Relaxed point defects in HgBe7Te8 (P3m1)

Each is one defect in a periodic cell, named by the atoms that it adds and removes. Nearby atoms may have rearranged, and its site needn't be the most stable one. Unless it was free, the lattice is the bulk crystal's, which may come from another functional.

One interstitial H atom (Be21HHg3Te24, charge +1), relaxed in HSE06:
49
Lattice="8.1029 0 -6.6901 -4.0515 7.0174 -6.6901 4.0515 7.0174 6.6901" pbc="T T T"
Hg 4.069 7.017 -13.257
Te 4.101 7.007 -10.543
Te 1.869 5.725 -7.594
Te 6.249 5.723 -7.6
Te 4.051 9.557 -7.591
Be 2.064 3.492 -6.686
Be 6.078 3.487 -6.707
Be 0.013 6.983 -6.696
Be 1.986 10.44 -6.671
Be 6.092 10.495 -6.684
Hg 4.055 6.995 -6.578
Te 8.179 7.014 -4.252
Te 2.081 3.494 -4.221
Te 6.113 3.464 -4.245
Te 0.05 7.012 -4.227
Te 2.056 10.495 -4.22
Te 6.131 10.51 -4.219
Te 4.126 6.996 -3.849
Be 6.224 5.774 -3.463
Be 4.092 2.33 -3.362
Be 2.034 5.812 -3.377
Be 0.038 9.335 -3.357
Be 8.149 9.344 -3.374
Be 4.107 9.395 -3.368
Be 2.164 12.8 -3.356
Be 0.048 2.42 -3.32
Be 8.15 2.385 -3.347
Be -1.923 5.809 -3.347
Be 10.115 5.792 -3.311
Be 6.084 12.821 -3.337
Te 6.395 5.651 -0.985
Te 4.048 2.301 -0.872
Te 0.01 2.543 -0.891
Te 1.842 5.672 -0.944
Te 9.97 5.722 -0.884
H 5.003 6.578 -0.927
Te 0.005 9.327 -0.873
Te 8.117 9.334 -0.883
Te 4.074 9.599 -0.925
Te 2.208 12.746 -0.915
Be 2.044 3.461 0.02
Be 0 6.981 -0.035
Be 8.163 7.045 0.019
Be 2.014 10.523 -0.012
Hg 3.55 7.278 0.358
Te 2.081 3.495 2.481
Te 8.162 7.016 2.472
Te 2.059 10.515 2.467
Te 4.109 7.007 2.934

One interstitial H atom (Be21HHg3Te24, atomic moments summing to 0.5 μB), loosely relaxed in HSE06:
49
Lattice="8.1029 0 -6.6901 -4.0515 7.0174 -6.6901 4.0515 7.0174 6.6901" pbc="T T T"
Hg 4.075 7.013 -13.263
Te 4.094 7.008 -10.547
Te 1.886 5.746 -7.586
Te 6.22 5.714 -7.589
Te 4.086 9.478 -7.571
Be 6.075 3.473 -6.716
Be 0.02 6.999 -6.7
Be 8.076 6.995 -6.731
Be 2.042 10.45 -6.706
Be 6.09 10.495 -6.693
Hg 4.062 6.97 -6.488
Te 6.115 3.464 -4.252
Te 8.17 7.023 -4.265
Te 2.07 3.5 -4.229
Te 0.039 7.019 -4.224
Te 2.059 10.517 -4.234
Te 6.119 10.523 -4.218
Te 4.115 6.998 -3.781
Be 4.087 2.333 -3.373
Be 6.247 5.766 -3.432
Be 8.14 9.35 -3.379
Be 0.035 9.356 -3.374
Be 2.127 12.829 -3.354
Be 0.041 2.418 -3.323
Be 8.147 2.379 -3.329
Be -1.938 5.815 -3.333
Be 2.006 5.806 -3.336
Be 10.106 5.81 -3.316
Be 4.089 9.423 -3.332
Be 6.068 12.836 -3.332
Te 6.549 5.564 -1.059
Te 4.058 2.318 -0.88
Te 0.01 2.531 -0.891
Te 1.779 5.685 -0.928
Te 10.002 5.727 -0.882
H 4.951 6.496 -0.86
Te 0.009 9.346 -0.887
Te 8.107 9.335 -0.89
Te 4.034 9.634 -0.916
Te 2.218 12.779 -0.914
Be 2.032 3.481 0.004
Be 8.159 7.022 -0.012
Be 6.085 10.517 -0.014
Be 2.012 10.55 -0.011
Hg 3.748 7.165 0.278
Te 2.061 3.507 2.474
Te 8.141 7.017 2.455
Te 2.054 10.527 2.471
Te 4.079 7.026 2.907

One interstitial H atom (Be21HHg3Te24, charge -1), relaxed in HSE06:
49
Lattice="8.1029 0 -6.6901 -4.0515 7.0174 -6.6901 4.0515 7.0174 6.6901" pbc="T T T"
Te 3.974 7.106 -10.624
Be 6.19 6.775 -9.743
H 6.202 8.116 -9.195
Te 4.035 9.557 -7.655
Te 1.875 5.727 -7.641
Te 6.27 5.754 -7.582
Be 6.05 3.483 -6.771
Be 0.001 6.997 -6.791
Hg -3.998 6.982 -6.655
Be 2.063 10.534 -6.684
Be 6.071 10.488 -6.704
Hg 4.053 7.023 -6.592
Be 8.105 6.993 -6.647
Te 2.033 3.488 -4.257
Te 5.998 3.558 -4.285
Te 0.134 6.977 -4.348
Te 2.087 10.554 -4.272
Te 8.132 6.986 -4.208
Te 6.136 10.515 -4.246
Te 4.067 7.048 -3.872
Be 4.046 2.347 -3.398
Be 7.986 2.468 -3.421
Be 2.022 5.791 -3.352
Be 6.133 5.84 -3.375
Be 10.112 5.789 -3.352
Be 8.179 9.337 -3.436
Be 4.067 9.48 -3.407
Be 2.142 12.797 -3.417
Be 6.034 12.824 -3.384
Be -0.773 8.826 -3.068
Te -0.021 2.525 -0.966
Te 4.06 9.54 -0.953
Te 2.227 12.703 -0.965
Te 4.058 2.334 -0.907
Te 1.85 5.726 -0.919
Te 6.269 5.729 -0.948
Te 9.976 5.714 -0.923
Te 8.099 9.334 -0.926
Te -0.008 9.309 -0.82
Be 2.011 3.471 -0.055
Be 8.119 7.001 -0.048
Be 2.039 10.46 -0.004
Be 6.075 10.5 -0.047
Hg 4.062 6.996 0.082
Te 1.954 3.492 2.423
Te 8.134 7.046 2.426
Te 2.027 10.476 2.417
Te 4.089 6.978 2.803
Be 4.01 9.394 3.269
